Relaxed crystal structures

Hf2N2S (Immm), relaxed in r2SCAN:
{"group": "Immm", "cell": {"a": 3.504, "b": 4.13, "c": 11.454}, "sites": [["Hf", "4i", 0, 0, 0.174], ["N", "4j", 0.5, 0, 0.2786], ["S", "2b", 0, 0.5, 0.5]]}

MgHfN2 (I41/amd), relaxed in r2SCANh:
{"group": "I4_1/amd", "origin": 2, "cell": {"a": 4.412, "c": 9.141}, "sites": [["Mg", "4a", 0, 0.75, 0.125], ["Hf", "4b", 0, 0.25, 0.375], ["N", "8e", 0, 0.25, 0.1356]]}
